Relaxed point defects in Sc11Ge10 (I4/mmm)

Each is one defect in a periodic cell, named by the atoms that it adds and removes. Nearby atoms may have rearranged, and its site needn't be the most stable one. Unless it was free, the lattice is the bulk crystal's, which may come from another functional.

One interstitial H atom (Ge20HSc22), relaxed in r2SCAN with the lattice free:
43
Lattice="-10.2622 0 0 0 -10.2722 0.0053 5.1311 5.1323 7.6964" pbc="T T T"
Sc -8.461 -8.467 0.028
Sc -1.813 -8.467 0.028
Ge -0.006 -6.602 0.034
Ge -6.425 -6.421 0.025
Ge -3.849 -6.421 0.025
Sc -8.465 -1.794 0.017
Sc -1.809 -1.794 0.017
Ge -6.605 -0.003 0.034
Ge -3.669 -0.003 0.034
Ge -6.419 -3.869 0.056
Ge -3.856 -3.869 0.056
Sc -5.137 -8.503 1.586
Sc -8.564 -5.11 1.598
Sc -1.711 -5.11 1.598
Sc -5.137 -1.758 1.602
Ge -0.006 -0.01 1.805
H -0.006 -4.261 1.952
Sc -5.137 -5.134 2.526
Ge -7.274 -7.249 2.757
Ge -3 -7.249 2.757
Ge -7.275 -3.011 2.778
Ge -2.999 -3.011 2.778
Sc -0.006 -7.687 2.945
Sc -7.685 0.005 2.94
Sc -2.59 0.005 2.94
Sc -0.006 -2.615 2.981
Ge -5.137 -0.006 3.858
Ge -0.006 -5.185 4.024
Sc -2.547 -5.141 4.812
Sc 2.535 -5.141 4.812
Sc -5.137 -2.554 4.789
Sc -5.137 2.552 4.758
Ge -2.123 2.128 4.949
Ge 2.111 2.128 4.949
Ge -2.131 -2.128 4.974
Ge 2.119 -2.128 4.974
Sc -0.006 -0.009 5.218
Ge -5.137 -5.137 5.937
Sc -3.367 0 6.143
Sc 3.355 0 6.143
Sc -0.006 -3.387 6.159
Sc -0.006 3.321 6.195
Ge -5.137 1.509 7.487

One interstitial Ni atom (Ge40NiSc44), relaxed in r2SCAN with the lattice free:
85
Lattice="-10.3416 0 0 0 -10.3209 0 0 0 15.2614" pbc="T T T"
Sc -8.593 -5.156 1.541
Sc -1.746 -5.156 1.541
Sc -5.169 -8.528 1.564
Sc -5.169 -1.812 1.561
Ge -10.34 -10.146 1.971
Sc -5.169 -5.201 2.502
Ge -7.307 -7.271 2.729
Ge -3.032 -7.271 2.729
Ge -7.303 -3.034 2.729
Ge -3.036 -3.034 2.729
Sc -10.34 -2.539 2.8
Sc -7.708 -10.293 2.907
Sc -2.631 -10.293 2.907
Sc -10.34 -7.63 2.937
Ge -5.169 -10.315 3.825
Ge -10.34 -5.088 3.819
Sc -5.169 -7.755 4.748
Sc -7.779 -5.144 4.74
Sc -2.56 -5.144 4.74
Sc -5.17 -2.555 4.741
Ge -8.197 -8.154 4.927
Ge -2.142 -8.154 4.927
Ge -8.206 -2.105 4.883
Ge -2.133 -2.105 4.883
Sc -10.34 -10.306 5.111
Ge -5.17 -5.143 5.854
Sc -6.942 -10.303 6.078
Sc -3.397 -10.303 6.078
Sc -10.34 -6.889 6.08
Sc -10.34 -3.35 6.066
Ge -9.053 -9.003 7.626
Ge -1.286 -9.003 7.626
Ge -5.17 -8.812 7.626
Sc -6.995 -6.955 7.626
Sc -3.344 -6.955 7.626
Ge -8.85 -5.126 7.626
Ge -1.489 -5.126 7.626
Sc -6.989 -3.321 7.626
Sc -3.35 -3.321 7.626
Ge -5.17 -1.472 7.626
Ge -9.055 -1.252 7.626
Ge -1.284 -1.252 7.626
Sc -6.942 -10.303 9.174
Sc -3.397 -10.303 9.174
Sc -10.34 -6.889 9.172
Sc -10.34 -3.35 9.186
Ge -5.17 -5.143 9.398
Sc -10.34 -10.306 10.141
Ge -8.197 -8.154 10.325
Ge -2.142 -8.154 10.325
Ge -8.206 -2.105 10.369
Ge -2.133 -2.105 10.369
Sc -5.17 -7.755 10.504
Sc -7.779 -5.144 10.512
Sc -2.56 -5.144 10.512
Sc -5.17 -2.555 10.511
Ge -5.17 -10.314 11.427
Ge -10.34 -5.088 11.433
Sc -7.708 -10.293 12.345
Sc -2.631 -10.293 12.345
Sc -10.34 -7.63 12.315
Ge -7.307 -7.271 12.523
Ge -3.032 -7.271 12.523
Ge -7.303 -3.034 12.523
Ge -3.036 -3.034 12.523
Sc -10.34 -2.539 12.453
Sc -5.17 -5.201 12.75
Ge -10.34 -10.146 13.281
Sc -5.17 -8.528 13.688
Sc -8.593 -5.156 13.711
Sc -1.746 -5.156 13.711
Sc -5.17 -1.812 13.691
Ge -6.593 -10.313 15.257
Ge -3.746 -10.313 15.257
Sc -8.57 -8.583 15.257
Sc -1.769 -8.583 15.257
Ge -10.34 -6.652 15.257
Ge -6.511 -6.553 15.257
Ge -3.828 -6.553 15.257
Ge -6.392 -4.054 15.257
Ge -3.947 -4.054 15.257
Ge -10.34 -3.537 15.257
Sc -8.163 -2.057 15.257
Sc -2.176 -2.057 15.257
Ni -10.34 -1.033 15.257

One interstitial He atom (Ge40HeSc44), relaxed in r2SCAN with the lattice free:
85
Lattice="-10.2888 -0.0266 -0.0178 -0.0266 -10.2888 -0.0178 0.0266 0.0266 15.3627" pbc="T T T"
Ge -6.677 -10.296 0.036
Sc -1.831 -8.501 -0.011
Ge -10.296 -6.677 0.036
Ge -6.46 -6.46 -0.008
Ge -3.887 -6.442 -0.001
Ge -6.442 -3.887 -0.001
Sc -8.501 -1.831 -0.011
Sc -1.836 -1.836 0.04
He -8.483 -8.483 1.406
Sc -5.179 -8.509 1.577
Sc -8.509 -5.179 1.577
Sc -1.771 -5.148 1.563
Sc -5.148 -1.771 1.563
Ge -0.08 -0.08 1.821
Sc -5.118 -5.118 2.516
Ge -3.012 -7.286 2.738
Ge -7.286 -3.012 2.738
Ge -3.017 -3.017 2.753
Sc -0.106 -7.687 2.928
Sc -0.015 -2.608 2.937
Sc -7.687 -0.106 2.928
Sc -2.608 -0.015 2.937
Ge -7.052 -7.052 2.95
Ge -5.171 -10.276 3.839
Ge -10.276 -5.171 3.839
Sc -5.088 -7.714 4.814
Sc -7.714 -5.088 4.814
Sc -2.54 -5.13 4.779
Sc -5.13 -2.54 4.779
Ge -8.175 -8.175 4.877
Ge -2.131 -8.161 4.944
Ge -8.161 -2.131 4.944
Ge -2.137 -2.137 4.949
Sc 0.007 0.007 5.175
Ge -5.113 -5.113 5.946
Sc -6.918 -10.282 6.091
Sc -10.282 -6.918 6.091
Sc -0.003 -3.364 6.131
Sc -3.364 -0.003 6.131
Ge -9.016 -9.016 7.626
Ge -1.293 -8.998 7.668
Ge -5.148 -8.807 7.666
Sc -6.959 -6.959 7.696
Sc -3.336 -6.944 7.691
Ge -8.807 -5.148 7.666
Ge -1.474 -5.137 7.683
Sc -6.944 -3.336 7.691
Sc -3.327 -3.327 7.682
Ge -5.137 -1.474 7.683
Ge -8.998 -1.293 7.668
Ge -1.271 -1.271 7.692
Sc -0.006 -6.899 9.222
Sc 0 -3.366 9.248
Sc -6.899 -0.006 9.222
Sc -3.366 0 9.248
Ge -5.141 -5.141 9.456
Sc 0.003 0.003 10.171
Ge -8.17 -8.17 10.374
Ge -2.155 -8.146 10.397
Ge -8.146 -2.155 10.397
Ge -2.128 -2.128 10.433
Sc -5.149 -7.739 10.567
Sc -7.739 -5.149 10.567
Sc -2.554 -5.138 10.594
Sc -5.138 -2.554 10.594
Ge 0.001 -5.128 11.509
Ge -5.128 0.001 11.509
Sc -0.061 -7.679 12.357
Sc 0.002 -2.596 12.449
Sc -7.679 -0.061 12.357
Sc -2.596 0.002 12.449
Ge -7.285 -7.285 12.552
Ge -3.024 -7.271 12.605
Ge -7.271 -3.024 12.605
Ge -3.016 -3.016 12.623
Sc -5.142 -5.142 12.859
Ge 0.006 0.006 13.503
Sc -5.161 -8.513 13.784
Sc -8.513 -5.161 13.784
Sc -1.757 -5.151 13.803
Sc -5.151 -1.757 13.803
Sc -8.522 -8.522 14.874
Ge -3.686 -10.269 15.326
Ge -3.853 -3.853 15.345
Ge -10.269 -3.686 15.326

One interstitial B atom (BGe40Sc44), relaxed in r2SCAN with the lattice free:
85
Lattice="-10.243 0 0 0 -10.243 0 0 -0.0001 15.486" pbc="T T T"
Sc -5.131 -8.533 1.546
Sc -8.529 -5.136 1.546
Sc -1.734 -5.136 1.546
Sc -5.131 -1.738 1.546
Ge -0.01 -0.014 1.734
Sc -5.131 -5.136 2.411
Ge -7.287 -7.291 2.678
Ge -2.976 -7.291 2.678
Ge -7.287 -2.98 2.678
Ge -2.976 -2.98 2.678
Sc -0.01 -7.676 2.9
Sc -0.01 -2.596 2.9
Sc -7.671 -0.014 2.9
Sc -2.592 -0.014 2.9
Ge -0.01 -5.136 3.846
Ge -5.131 -0.014 3.846
B -5.131 -5.136 4.622
Sc -5.131 -7.579 4.757
Sc -7.575 -5.136 4.757
Sc -2.688 -5.136 4.757
Sc -5.131 -2.692 4.757
Ge -8.123 -8.128 4.93
Ge -2.14 -8.128 4.93
Ge -8.123 -2.144 4.93
Ge -2.14 -2.144 4.93
Sc -0.01 -0.014 5.204
Sc -0.01 -6.89 6.1
Sc -0.01 -3.381 6.1
Sc -6.886 -0.014 6.1
Sc -3.377 -0.014 6.1
Ge -5.131 -5.136 6.628
Ge -8.99 -8.994 7.692
Ge -1.273 -8.994 7.692
Ge -5.131 -8.856 7.724
Ge -8.852 -5.136 7.724
Ge -1.411 -5.136 7.724
Ge -5.131 -1.415 7.724
Ge -8.99 -1.278 7.692
Ge -1.273 -1.278 7.692
Sc -6.996 -7 7.857
Sc -3.267 -7 7.857
Sc -6.996 -3.271 7.857
Sc -3.267 -3.271 7.857
Sc -0.01 -6.934 9.317
Sc -0.01 -3.338 9.317
Sc -6.929 -0.014 9.317
Sc -3.334 -0.014 9.317
Ge -5.131 -5.136 9.664
Sc -0.01 -0.014 10.219
Ge -8.121 -8.125 10.51
Ge -2.142 -8.125 10.51
Ge -8.121 -2.147 10.511
Ge -2.142 -2.147 10.511
Sc -5.131 -7.715 10.724
Sc -7.711 -5.136 10.724
Sc -2.552 -5.136 10.724
Sc -5.131 -2.556 10.724
Ge -0.01 -5.136 11.615
Ge -5.131 -0.014 11.615
Sc -0.01 -7.675 12.536
Sc -0.01 -2.597 12.536
Sc -7.671 -0.014 12.536
Sc -2.592 -0.014 12.536
Ge -7.256 -7.26 12.71
Ge -3.007 -7.26 12.71
Ge -7.256 -3.011 12.71
Ge -3.007 -3.011 12.71
Sc -5.131 -5.136 12.985
Ge -0.01 -0.014 13.673
Sc -5.131 -8.502 13.898
Sc -8.498 -5.136 13.898
Sc -1.765 -5.136 13.898
Sc -5.131 -1.77 13.898
Ge -0.01 -6.608 15.436
Ge -0.01 -3.663 15.436
Ge -6.604 -0.014 15.436
Ge -3.659 -0.014 15.436
Sc -8.465 -8.47 15.471
Sc -1.798 -8.47 15.471
Ge -6.419 -6.423 15.452
Ge -3.844 -6.423 15.452
Ge -6.419 -3.848 15.452
Ge -3.844 -3.848 15.452
Sc -8.465 -1.802 15.471
Sc -1.798 -1.802 15.471

One interstitial F atom (FGe40Sc44), relaxed in r2SCAN with the lattice free:
85
Lattice="-10.3098 0.0533 -0.0272 0.0533 -10.3098 0.0272 0.0401 -0.0401 15.3063" pbc="T T T"
Ge -6.415 -3.818 0.002
Sc -5.105 -8.495 1.542
Sc -8.513 -5.055 1.545
Sc -1.737 -5.128 1.542
Sc -5.178 -1.719 1.545
Ge -0.011 -10.222 1.705
Sc -5.112 -5.12 2.472
Ge -2.967 -7.266 2.72
Ge -7.211 -7.183 2.713
Ge -3.049 -3.021 2.713
Ge -7.378 -2.854 2.698
Sc -7.685 -10.104 2.812
Sc -0.128 -2.548 2.812
Sc -2.576 -10.252 2.873
Sc 0.019 -7.656 2.873
Ge -10.221 -5.055 3.808
Ge -5.178 -0.011 3.808
Ge -8.602 -1.63 4.522
Sc -5.081 -7.756 4.745
Sc -2.477 -5.151 4.745
Sc -7.62 -5.145 4.793
Sc -5.088 -2.612 4.793
Ge -8.083 -8.065 4.922
Ge -2.086 -8.146 4.913
Ge -2.168 -2.15 4.922
Sc -0.038 -10.194 5.126
F -6.921 -3.312 5.719
Sc -10.239 -6.837 6.048
Ge -4.925 -5.308 5.985
Sc -10.235 -3.265 6.022
Sc -6.968 0.003 6.022
Sc -3.343 -10.303 6.075
Ge -8.951 -8.996 7.6
Ge -5.083 -8.841 7.641
Sc -6.899 -6.966 7.646
Sc -3.216 -7.016 7.623
Ge -1.392 -5.15 7.641
Sc -3.267 -3.333 7.646
Ge -1.237 -1.281 7.6
Ge -1.191 -9.041 7.665
Ge -8.769 -5.135 7.65
Ge -5.097 -1.463 7.65
Ge -8.947 -1.286 7.668
Sc -6.798 -3.434 7.775
Sc -10.225 -6.899 9.18
Sc -10.242 -3.349 9.167
Sc -6.884 0.01 9.167
Sc -3.334 -0.008 9.18
Ge -5.069 -5.163 9.457
Sc -10.26 0.028 10.098
Ge -8.088 -8.158 10.359
Ge -2.042 -8.191 10.388
Ge -8.121 -2.112 10.367
Ge -2.075 -2.144 10.359
Sc -5.068 -7.756 10.548
Sc -2.476 -5.164 10.548
Sc -7.685 -5.161 10.557
Sc -5.071 -2.547 10.557
Ge -5.06 -10.301 11.477
Ge -10.242 -5.119 11.45
Sc -7.616 -10.288 12.395
Sc -2.504 -10.317 12.398
Sc -10.225 -7.675 12.37
Sc -10.254 -2.563 12.367
Ge -7.225 -3.007 12.547
Ge -7.21 -7.273 12.563
Ge -2.939 -7.293 12.561
Ge -2.96 -3.022 12.563
Sc -5.085 -5.147 12.799
Ge 0.088 -10.321 13.526
Sc -5.068 -8.531 13.732
Sc -1.702 -5.164 13.732
Sc -8.473 -5.122 13.727
Sc -5.11 -1.76 13.727
Ge -6.549 -10.278 15.278
Ge -3.591 -10.312 15.304
Sc -8.433 -8.472 15.254
Sc -1.751 -8.481 15.286
Ge -10.23 -6.588 15.277
Ge -6.374 -6.43 15.283
Ge -3.809 -6.424 15.29
Ge -3.803 -3.859 15.283
Ge 0.045 -3.683 15.278
Sc -8.43 -1.802 15.282
Sc -1.76 -1.799 15.254

One interstitial C atom (CGe40Sc44), relaxed in r2SCAN with the lattice free:
85
Lattice="-10.241 0 0 0 -10.241 0 0 0 15.4446" pbc="T T T"
Sc -5.13 -8.525 1.55
Sc -8.521 -5.135 1.55
Sc -1.74 -5.135 1.55
Sc -5.13 -1.744 1.55
Ge -0.01 -0.014 1.745
Sc -5.13 -5.135 2.442
Ge -7.291 -7.295 2.671
Ge -2.97 -7.295 2.671
Ge -7.291 -2.974 2.671
Ge -2.97 -2.974 2.671
Sc -0.01 -7.67 2.9
Sc -0.01 -2.599 2.9
Sc -7.666 -0.014 2.9
Sc -2.595 -0.014 2.9
Ge -0.01 -5.135 3.85
Ge -5.13 -0.014 3.85
C -5.13 -5.135 4.55
Sc -5.13 -7.519 4.746
Sc -7.515 -5.135 4.746
Sc -2.746 -5.135 4.746
Sc -5.13 -2.751 4.746
Ge -8.11 -8.114 4.936
Ge -2.151 -8.114 4.936
Ge -8.11 -2.155 4.936
Ge -2.151 -2.155 4.936
Sc -0.01 -0.014 5.198
Sc -0.01 -6.875 6.095
Sc -0.01 -3.394 6.095
Sc -6.871 -0.014 6.095
Sc -3.39 -0.014 6.095
Ge -5.13 -5.135 6.521
Ge -8.985 -8.989 7.676
Ge -1.276 -8.989 7.676
Ge -5.13 -8.84 7.726
Ge -8.835 -5.135 7.726
Ge -1.425 -5.135 7.726
Ge -5.13 -1.43 7.726
Ge -8.985 -1.28 7.676
Ge -1.276 -1.28 7.676
Sc -6.984 -6.988 7.797
Sc -3.277 -6.988 7.797
Sc -6.984 -3.281 7.797
Sc -3.277 -3.281 7.797
Sc -0.01 -6.926 9.293
Sc -0.01 -3.343 9.293
Sc -6.922 -0.014 9.293
Sc -3.339 -0.014 9.293
Ge -5.13 -5.135 9.612
Sc -0.01 -0.014 10.197
Ge -8.124 -8.128 10.482
Ge -2.137 -8.128 10.482
Ge -8.124 -2.141 10.482
Ge -2.137 -2.141 10.482
Sc -5.13 -7.719 10.676
Sc -7.715 -5.135 10.676
Sc -2.546 -5.135 10.676
Sc -5.13 -2.55 10.676
Ge -0.01 -5.135 11.577
Ge -5.13 -0.014 11.577
Sc -0.01 -7.673 12.505
Sc -0.01 -2.596 12.505
Sc -7.669 -0.014 12.505
Sc -2.592 -0.014 12.505
Ge -7.254 -7.258 12.673
Ge -3.007 -7.258 12.673
Ge -7.254 -3.011 12.673
Ge -3.007 -3.011 12.673
Sc -5.13 -5.135 12.931
Ge -0.01 -0.014 13.643
Sc -5.13 -8.498 13.858
Sc -8.494 -5.135 13.858
Sc -1.767 -5.135 13.858
Sc -5.13 -1.771 13.858
Sc -8.46 -8.464 15.434
Sc -1.801 -8.464 15.434
Ge -0.01 -6.603 15.401
Ge -6.416 -6.42 15.411
Ge -3.845 -6.42 15.411
Ge -6.416 -3.849 15.411
Ge -3.845 -3.849 15.411
Ge -0.01 -3.666 15.401
Sc -8.46 -1.805 15.434
Sc -1.801 -1.805 15.434
Ge -6.599 -0.014 15.401
Ge -3.662 -0.014 15.401

One interstitial O atom (Ge40OSc44, net moment 1.8 μB), relaxed in r2SCAN with the lattice free:
85
Lattice="-10.2491 0 0 0 -10.2491 0 0 0 15.3823" pbc="T T T"
Ge -6.381 -6.385 0.008
Ge -3.85 -6.385 0.008
Ge -6.381 -3.854 0.008
Ge -3.85 -3.854 0.008
Ge -10.24 -10.244 1.08
Sc -5.115 -8.495 1.588
Sc -8.491 -5.12 1.588
Sc -1.74 -5.12 1.588
Sc -5.115 -1.744 1.588
Sc -5.115 -5.12 2.486
Ge -7.277 -7.281 2.738
Ge -2.954 -7.281 2.738
Ge -7.277 -2.958 2.738
Ge -2.954 -2.958 2.738
Sc -7.811 -10.244 2.928
Sc -2.42 -10.244 2.928
Sc -10.24 -7.815 2.928
Sc -10.24 -2.424 2.928
O -10.24 -10.244 3.275
Ge -5.115 -10.244 3.827
Ge -10.24 -5.12 3.827
Sc -5.115 -7.712 4.777
Sc -7.707 -5.12 4.777
Sc -2.523 -5.12 4.777
Sc -5.115 -2.528 4.777
Ge -8.084 -8.089 4.988
Ge -2.146 -8.089 4.988
Ge -8.084 -2.151 4.988
Ge -2.146 -2.151 4.988
Sc -10.24 -10.244 5.291
Ge -5.115 -5.12 5.912
Sc -6.869 -10.244 6.125
Sc -3.361 -10.244 6.125
Sc -10.24 -6.873 6.125
Sc -10.24 -3.366 6.125
Ge -8.957 -8.961 7.72
Ge -1.274 -8.961 7.72
Ge -5.115 -8.779 7.706
Sc -6.914 -6.918 7.683
Sc -3.317 -6.918 7.683
Ge -8.774 -5.12 7.706
Ge -1.456 -5.12 7.706
Sc -6.914 -3.321 7.683
Sc -3.317 -3.321 7.683
Ge -5.115 -1.461 7.706
Ge -8.957 -1.278 7.72
Ge -1.274 -1.278 7.72
Sc -6.87 -10.244 9.266
Sc -3.361 -10.244 9.266
Sc -10.24 -6.874 9.266
Sc -10.24 -3.365 9.266
Ge -5.115 -5.12 9.468
Sc -10.24 -10.244 10.181
Ge -8.119 -8.123 10.448
Ge -2.112 -8.123 10.448
Ge -8.119 -2.116 10.448
Ge -2.112 -2.116 10.448
Sc -5.115 -7.703 10.603
Sc -7.699 -5.12 10.603
Sc -2.532 -5.12 10.603
Sc -5.115 -2.536 10.603
Ge -5.115 -10.244 11.538
Ge -10.24 -5.12 11.538
Sc -7.647 -10.244 12.457
Sc -2.584 -10.244 12.457
Sc -10.24 -7.651 12.457
Sc -10.24 -2.588 12.457
Ge -7.243 -7.247 12.628
Ge -2.988 -7.247 12.628
Ge -7.243 -2.992 12.628
Ge -2.988 -2.992 12.628
Sc -5.115 -5.12 12.89
Ge -10.24 -10.244 13.657
Sc -5.115 -8.467 13.798
Sc -8.463 -5.12 13.798
Sc -1.768 -5.12 13.798
Sc -5.115 -1.772 13.798
Sc -8.377 -8.381 15.346
Sc -1.854 -8.381 15.346
Sc -8.377 -1.858 15.346
Sc -1.854 -1.858 15.346
Ge -6.541 -10.244 15.357
Ge -3.69 -10.244 15.357
Ge -10.24 -6.545 15.357
Ge -10.24 -3.694 15.357

One interstitial Cl atom (ClGe40Sc44, net moment 2.7 μB), relaxed in r2SCAN with the lattice free:
85
Lattice="-10.2762 0 0 0 -10.2762 0 0 -0.0001 15.4917" pbc="T T T"
Sc -5.148 -8.513 1.534
Sc -8.509 -5.152 1.534
Sc -1.787 -5.152 1.534
Sc -5.148 -1.791 1.534
Ge -0.01 -0.014 1.766
Sc -5.148 -5.152 2.11
Ge -7.314 -7.318 2.695
Ge -2.982 -7.318 2.695
Ge -7.314 -2.986 2.695
Ge -2.982 -2.986 2.695
Sc -0.01 -7.691 2.904
Sc -0.01 -2.614 2.904
Sc -7.686 -0.014 2.904
Sc -2.61 -0.014 2.904
Ge -0.01 -5.152 3.831
Ge -5.148 -0.014 3.831
Cl -5.148 -5.152 4.476
Sc -5.148 -7.773 4.806
Sc -7.769 -5.152 4.806
Sc -2.527 -5.152 4.806
Sc -5.148 -2.531 4.806
Ge -8.112 -8.116 4.949
Ge -2.184 -8.116 4.949
Ge -8.112 -2.188 4.949
Ge -2.184 -2.188 4.949
Sc -0.01 -0.014 5.231
Sc -0.01 -6.948 6.135
Sc -0.01 -3.356 6.135
Sc -6.944 -0.014 6.135
Sc -3.352 -0.014 6.135
Ge -5.148 -5.152 7.1
Ge -9.026 -9.03 7.733
Ge -1.27 -9.03 7.733
Ge -5.148 -8.894 7.727
Ge -8.889 -5.152 7.727
Ge -1.407 -5.152 7.727
Ge -5.148 -1.411 7.727
Ge -9.026 -1.274 7.733
Ge -1.27 -1.274 7.733
Sc -7.058 -7.062 7.841
Sc -3.238 -7.062 7.841
Sc -7.058 -3.242 7.841
Sc -3.238 -3.242 7.841
Sc -0.01 -6.939 9.332
Sc -0.01 -3.366 9.332
Sc -6.935 -0.014 9.332
Sc -3.361 -0.014 9.332
Ge -5.148 -5.152 9.671
Sc -0.01 -0.014 10.229
Ge -8.149 -8.153 10.502
Ge -2.147 -8.153 10.502
Ge -8.149 -2.151 10.502
Ge -2.147 -2.151 10.502
Sc -5.148 -7.769 10.718
Sc -7.765 -5.152 10.718
Sc -2.532 -5.152 10.718
Sc -5.148 -2.536 10.718
Ge -0.01 -5.152 11.612
Ge -5.148 -0.014 11.612
Sc -0.01 -7.703 12.537
Sc -0.01 -2.602 12.537
Sc -7.699 -0.014 12.537
Sc -2.598 -0.014 12.537
Ge -7.281 -7.285 12.702
Ge -3.015 -7.285 12.702
Ge -7.281 -3.019 12.702
Ge -3.015 -3.019 12.702
Sc -5.148 -5.152 12.957
Ge -0.01 -0.014 13.678
Sc -5.148 -8.552 13.878
Sc -8.547 -5.152 13.878
Sc -1.749 -5.152 13.878
Sc -5.148 -1.753 13.878
Ge -6.445 -6.449 15.377
Ge -3.851 -6.449 15.377
Ge -6.445 -3.855 15.377
Ge -3.851 -3.855 15.377
Sc -8.489 -8.493 15.468
Sc -1.807 -8.493 15.468
Ge -0.01 -6.624 15.46
Ge -0.01 -3.681 15.46
Sc -8.489 -1.812 15.468
Sc -1.807 -1.812 15.468
Ge -6.62 -0.014 15.46
Ge -3.676 -0.014 15.46

One interstitial Be atom (BeGe40Sc44, net moment 2 μB), relaxed in r2SCAN with the lattice free:
85
Lattice="-10.3639 0.0246 0 0.0246 -10.317 0 0 0 15.2289" pbc="T T T"
Sc -8.587 -5.136 1.524
Sc -1.726 -5.139 1.527
Sc -5.168 -1.82 1.544
Sc -5.168 -8.534 1.556
Ge -0.033 -10.165 1.991
Sc -5.155 -5.2 2.499
Ge -7.316 -7.27 2.706
Ge -3.024 -7.267 2.71
Ge -7.301 -3.03 2.729
Ge -3.031 -3.028 2.717
Sc 0.006 -2.56 2.826
Sc -2.654 -10.295 2.909
Sc 0.01 -7.619 2.921
Sc -7.735 0.014 2.868
Ge -10.349 -5.067 3.817
Ge -5.205 0.007 3.822
Sc -5.169 -7.747 4.73
Sc -7.783 -5.141 4.722
Sc -2.553 -5.144 4.723
Sc -5.172 -2.552 4.73
Ge -8.212 -8.151 4.903
Ge -2.134 -8.155 4.907
Ge -8.225 -2.095 4.865
Ge -2.138 -2.105 4.883
Sc 0.018 -10.304 5.095
Ge -5.172 -5.142 5.839
Sc -6.946 -10.292 6.062
Sc -3.391 -10.295 6.065
Sc 0.01 -6.894 6.064
Sc 0.007 -3.359 6.059
Ge -9.059 -8.98 7.61
Ge -1.274 -9.004 7.61
Ge -5.172 -8.806 7.61
Sc -3.34 -6.958 7.61
Sc -6.996 -6.943 7.61
Ge -8.857 -5.116 7.61
Ge -1.49 -5.128 7.61
Sc -7.007 -3.305 7.61
Sc -3.355 -3.318 7.61
Ge -5.184 -1.466 7.61
Ge -1.295 -1.257 7.61
Ge -9.085 -1.233 7.61
Sc -6.946 -10.292 9.158
Sc -3.391 -10.295 9.154
Sc 0.01 -6.894 9.155
Sc 0.007 -3.359 9.161
Ge -5.172 -5.142 9.381
Sc 0.018 -10.304 10.125
Ge -8.213 -8.151 10.316
Ge -2.134 -8.155 10.313
Ge -2.138 -2.105 10.337
Ge -8.225 -2.095 10.355
Sc -5.169 -7.747 10.49
Sc -7.783 -5.141 10.498
Sc -2.553 -5.144 10.497
Sc -5.172 -2.552 10.49
Ge -10.349 -5.067 11.403
Ge -5.205 0.007 11.398
Sc -2.654 -10.295 12.311
Sc 0.01 -7.619 12.299
Sc 0.006 -2.56 12.393
Sc -7.735 0.014 12.351
Ge -7.316 -7.27 12.514
Ge -3.024 -7.267 12.51
Ge -7.301 -3.03 12.491
Ge -3.031 -3.028 12.502
Sc -5.155 -5.2 12.721
Ge -0.033 -10.165 13.228
Sc -5.169 -8.534 13.663
Sc -8.587 -5.136 13.696
Sc -1.726 -5.139 13.692
Sc -5.168 -1.82 13.676
Ge -3.732 -10.303 15.224
Sc -1.777 -8.553 15.224
Sc -8.518 -8.511 15.224
Ge -10.343 -6.617 15.224
Ge -6.488 -6.564 15.224
Ge -3.798 -6.555 15.224
Ge -6.342 -4.09 15.224
Ge -3.891 -4.038 15.224
Ge -10.328 -3.447 15.224
Sc -8.04 -2.167 15.224
Sc -2.179 -2.044 15.224
Be -10.194 -0.768 15.224
Ge -6.632 -0.002 15.224

One interstitial P atom (Ge40PSc44, net moment 1.2 μB), relaxed in r2SCAN with the lattice free:
85
Lattice="-10.2595 0 0 0 -10.2595 0 0 -0.0001 15.549" pbc="T T T"
Sc -5.14 -8.52 1.533
Sc -8.516 -5.144 1.533
Sc -1.764 -5.144 1.533
Sc -5.14 -1.768 1.533
Ge -0.01 -0.014 1.736
Sc -5.14 -5.144 2.238
Ge -7.31 -7.315 2.678
Ge -2.969 -7.315 2.678
Ge -7.31 -2.973 2.678
Ge -2.969 -2.973 2.678
Sc -0.01 -7.685 2.903
Sc -0.01 -2.603 2.903
Sc -7.68 -0.014 2.903
Sc -2.599 -0.014 2.903
Ge -0.01 -5.144 3.829
Ge -5.14 -0.014 3.829
P -5.14 -5.144 4.662
Sc -5.14 -7.72 4.778
Sc -7.716 -5.144 4.778
Sc -2.563 -5.144 4.778
Sc -5.14 -2.567 4.778
Ge -8.124 -8.128 4.934
Ge -2.156 -8.128 4.934
Ge -8.124 -2.16 4.934
Ge -2.156 -2.16 4.934
Sc -0.01 -0.014 5.24
Sc -0.01 -6.939 6.135
Sc -0.01 -3.349 6.135
Sc -6.935 -0.014 6.135
Sc -3.345 -0.014 6.135
Ge -5.14 -5.144 6.96
Ge -9.012 -9.016 7.743
Ge -1.267 -9.016 7.743
Ge -5.14 -8.896 7.743
Ge -8.892 -5.144 7.743
Ge -1.387 -5.144 7.743
Ge -5.14 -1.392 7.743
Ge -9.012 -1.272 7.743
Ge -1.267 -1.272 7.743
Sc -7.041 -7.046 7.924
Sc -3.238 -7.046 7.924
Sc -7.041 -3.242 7.924
Sc -3.238 -3.242 7.924
Sc -0.01 -6.948 9.365
Sc -0.01 -3.34 9.365
Sc -6.944 -0.014 9.365
Sc -3.335 -0.014 9.365
Ge -5.14 -5.144 9.799
Sc -0.01 -0.014 10.259
Ge -8.129 -8.133 10.553
Ge -2.15 -8.133 10.553
Ge -8.129 -2.154 10.553
Ge -2.15 -2.154 10.553
Sc -5.14 -7.741 10.783
Sc -7.737 -5.144 10.783
Sc -2.542 -5.144 10.783
Sc -5.14 -2.546 10.783
Ge -0.01 -5.144 11.666
Ge -5.14 -0.014 11.666
Sc -0.01 -7.69 12.585
Sc -0.01 -2.598 12.585
Sc -7.685 -0.014 12.585
Sc -2.594 -0.014 12.585
Ge -7.271 -7.275 12.76
Ge -3.009 -7.275 12.76
Ge -7.271 -3.013 12.76
Ge -3.009 -3.013 12.76
Sc -5.14 -5.144 13.025
Ge -0.01 -0.014 13.728
Sc -5.14 -8.527 13.941
Sc -8.523 -5.144 13.942
Sc -1.757 -5.144 13.941
Sc -5.14 -1.761 13.942
Sc -8.48 -8.484 15.524
Sc -1.8 -8.484 15.524
Ge -0.01 -6.615 15.502
Ge -6.432 -6.436 15.47
Ge -3.848 -6.436 15.47
Ge -6.432 -3.852 15.47
Ge -3.848 -3.852 15.47
Ge -0.01 -3.673 15.502
Sc -8.48 -1.804 15.524
Sc -1.8 -1.804 15.524
Ge -6.61 -0.014 15.502
Ge -3.669 -0.014 15.502
